Relaxed point defects in Ag2CdC2O6 (R-3)

Each is one defect in a periodic cell, named by the atoms that it adds and removes. Nearby atoms may have rearranged, and its site needn't be the most stable one. Unless it was free, the lattice is the bulk crystal's, which may come from another functional.

One O vacancy (Ag16C16Cd8O47), relaxed in HSE06:
87
Lattice="5.1515 8.9227 0 5.1515 -8.9227 0 0 23.7939 -11.9973" pbc="T T T"
Cd 7.457 28.244 -11.968
Cd 5.009 23.933 -11.886
O 7.938 21.183 -10.774
O 5.39 16.696 -10.723
C 4.946 17.891 -10.669
O 5.759 18.881 -10.667
C 7.525 22.385 -10.665
O 3.682 18.115 -10.56
O 2.805 21.17 -10.635
C 2.392 22.373 -10.584
O 8.355 23.354 -10.637
C 4.919 26.885 -10.551
O 1.13 22.631 -10.532
O 6.262 22.625 -10.529
O 3.229 23.345 -10.545
O 5.368 25.689 -10.536
O 3.652 27.109 -10.533
O 5.737 27.869 -10.538
Ag 7.518 16.403 -9.656
Ag 4.973 20.84 -9.676
Ag 4.914 11.992 -9.641
Ag 2.414 16.373 -9.592
Ag 2.741 19.315 -8.352
Ag 7.895 19.313 -8.392
Ag 5.333 14.858 -8.329
Ag 5.322 23.756 -8.29
O 4.029 13.077 -7.489
O 6.592 17.56 -7.466
O 4.507 7.885 -7.395
O 6.589 8.648 -7.44
C 5.322 8.871 -7.364
O 1.937 12.345 -7.413
O 7.078 12.344 -7.376
O 9.165 13.087 -7.438
C 2.763 13.322 -7.404
C 7.901 13.324 -7.36
O 2.344 14.524 -7.358
O 4.497 16.829 -7.434
C 5.327 17.802 -7.405
O 4.904 19.004 -7.363
O 4.877 10.064 -7.307
O 7.469 14.524 -7.316
Cd 2.768 7.442 -6.002
Cd 0.198 11.865 -5.999
Cd 5.323 11.87 -5.989
Cd 2.76 16.356 -5.991
O 4.074 6.13 -4.671
O 4.103 15.028 -4.746
O 5.769 4.705 -4.581
C 5.332 5.918 -4.649
O 6.155 6.892 -4.646
O 3.218 9.183 -4.554
O 8.378 9.209 -4.624
C 2.752 10.376 -4.591
C 7.921 10.404 -4.619
O 1.486 10.566 -4.605
O 6.66 10.607 -4.614
O 3.552 11.384 -4.578
O 8.737 11.398 -4.574
O 5.794 13.621 -4.562
C 5.351 14.825 -4.647
O 6.175 15.814 -4.585
Ag 5.271 -0.033 -3.584
Ag 2.735 4.498 -3.645
Ag 7.853 4.548 -3.596
Ag 5.373 8.868 -3.613
Ag 5.083 3.049 -2.48
Ag 2.394 7.371 -2.455
Ag 4.987 11.821 -2.476
Ag 3.312 -1.337 -1.694
O 4.026 -4.058 -1.466
C 4.673 -2.952 -1.456
O 4.083 5.014 -1.475
O 4.473 7.203 -1.456
O 1.824 0.374 -1.422
O 8.793 1.27 -1.362
O 1.854 2.607 -1.353
C 4.926 5.998 -1.384
O 5.921 -2.947 -1.328
O 6.741 0.421 -1.328
C 7.531 1.443 -1.317
C 2.474 1.492 -1.329
O 7.038 2.623 -1.297
O 6.166 5.79 -1.269
O 3.747 1.471 -1.236
Cd 7.457 -4.418 -0.094
Cd 10.148 -0.009 -0.053
